Relaxed crystal structures

CoTaTe2 (P21/c), relaxed in r2SCAN+rVV10:
{"group": "P2_1/c", "cell": {"a": 8.257, "b": 6.297, "c": 7.77, "beta": 115.24}, "sites": [["Ta", "4e", 0.0154, -0.025, 0.3114], ["Co", "4e", 0.1028, 0.1518, 0.0594], ["Te", "4e", 0.2276, 0.7558, 0.1453], ["Te", "4e", 0.3103, 0.25, 0.4055]]}

CoTaTe (P4/nmm), relaxed in r2SCAN+rVV10:
{"group": "P4/nmm", "origin": 2, "cell": {"a": 3.439, "c": 10.06}, "sites": [["Co", "2a", 0.75, 0.25, 0], ["Ta", "2c", 0.25, 0.25, 0.1879], ["Te", "2c", 0.25, 0.25, 0.6608]]}

CoTaTe (R-3m), relaxed in r2SCAN+rVV10:
{"group": "R-3m", "cell": {"a": 4.058, "c": 27.032}, "sites": [["Te", "6c", 0, 0, 0.1053], ["Ta", "6c", 0, 0, 0.3683], ["Co", "6c", 0, 0, 0.7226]]}

Co2HfTaTe2 (R3m), relaxed in r2SCAN+rVV10:
{"group": "R3m", "cell": {"a": 4.172, "c": 25.944}, "sites": [["Te", "3a", 0, 0, 0.1053], ["Te", "3a", 0, 0, 0.8969], ["Ta", "3a", 0, 0, 0.3708], ["Hf", "3a", 0, 0, 0.6307], ["Co", "3a", 0, 0, 0.7284], ["Co", "3a", 0, 0, 0.2745]]}

Co2TaWTe2 (R3m), relaxed in r2SCAN+rVV10:
{"group": "R3m", "cell": {"a": 4, "c": 27.152}, "sites": [["Te", "3a", 0, 0, 0.1053], ["Te", "3a", 0, 0, 0.8954], ["Ta", "3a", 0, 0, 0.3665], ["W", "3a", 0, 0, 0.633], ["Co", "3a", 0, 0, 0.723], ["Co", "3a", 0, 0, 0.2754]]}

Co2ZrTa2Te4 (P-3m1), relaxed in r2SCAN+rVV10:
{"group": "P-3m1", "cell": {"a": 4.045, "c": 15.888}, "sites": [["Zr", "1b", 0, 0, 0.5], ["Ta", "2d", "1/3", "2/3", 0.0597], ["Co", "2d", "1/3", "2/3", 0.9046], ["Te", "2c", 0, 0, 0.1796], ["Te", "2d", "1/3", "2/3", 0.6098]]}

CoTaTe2 (P3m1), relaxed in r2SCAN+rVV10:
{"group": "P3m1", "cell": {"a": 3.975, "c": 6.916}, "sites": [["Ta", "1a", 0, 0, 0], ["Te", "1b", "1/3", "2/3", 0.2901], ["Co", "1c", "2/3", "1/3", 0.1212], ["Te", "1c", "2/3", "1/3", 0.7572]]}

Co2TiTa2Te4 (P-3m1), relaxed in r2SCAN+rVV10:
{"group": "P-3m1", "cell": {"a": 4.005, "c": 15.61}, "sites": [["Ti", "1b", 0, 0, 0.5], ["Ta", "2d", "1/3", "2/3", 0.0612], ["Co", "2d", "1/3", "2/3", 0.9018], ["Te", "2c", 0, 0, 0.1845], ["Te", "2d", "1/3", "2/3", 0.6028]]}

Co4Ta5Te6 (P-3m1), relaxed in r2SCAN+rVV10:
{"group": "P-3m1", "cell": {"a": 4.022, "c": 24.502}, "sites": [["Ta", "1a", 0, 0, 0], ["Te", "2d", "1/3", "2/3", 0.0674], ["Te", "2d", "1/3", "2/3", 0.8021], ["Te", "2d", "1/3", "2/3", 0.5679], ["Co", "2d", "1/3", "2/3", 0.3772], ["Ta", "2d", "1/3", "2/3", 0.2761], ["Ta", "2c", 0, 0, 0.3537], ["Co", "2c", 0, 0, 0.2526]]}

NiCoTa2Te2 (R3m), relaxed in r2SCAN+rVV10:
{"group": "R3m", "cell": {"a": 4.039, "c": 27.314}, "sites": [["Te", "3a", 0, 0, 0.1053], ["Te", "3a", 0, 0, 0.8938], ["Ta", "3a", 0, 0, 0.369], ["Ta", "3a", 0, 0, 0.6329], ["Co", "3a", 0, 0, 0.7237], ["Ni", "3a", 0, 0, 0.2726]]}

Co3ZrTa2Te4 (P3m1), relaxed in r2SCAN+rVV10:
{"group": "P3m1", "cell": {"a": 4.111, "c": 15.86}, "sites": [["Zr", "1a", 0, 0, 0.493], ["Ta", "1b", "1/3", "2/3", 0.0614], ["Ta", "1c", "2/3", "1/3", 0.9431], ["Co", "1b", "1/3", "2/3", 0.9083], ["Co", "1c", "2/3", "1/3", 0.0963], ["Co", "1c", "2/3", "1/3", 0.5614], ["Te", "1a", 0, 0, 0.1795], ["Te", "1a", 0, 0, 0.8251], ["Te", "1b", "1/3", "2/3", 0.6166], ["Te", "1c", "2/3", "1/3", 0.3896]]}

Co2TiTa2Te4 (P-3m1), relaxed in r2SCAN+rVV10:
{"group": "P-3m1", "cell": {"a": 4.043, "c": 13.65}, "sites": [["Ti", "1a", 0, 0, 0], ["Te", "2d", "1/3", "2/3", 0.1105], ["Ta", "2c", 0, 0, 0.2346], ["Co", "2d", "1/3", "2/3", 0.2919], ["Te", "2d", "1/3", "2/3", 0.6229]]}
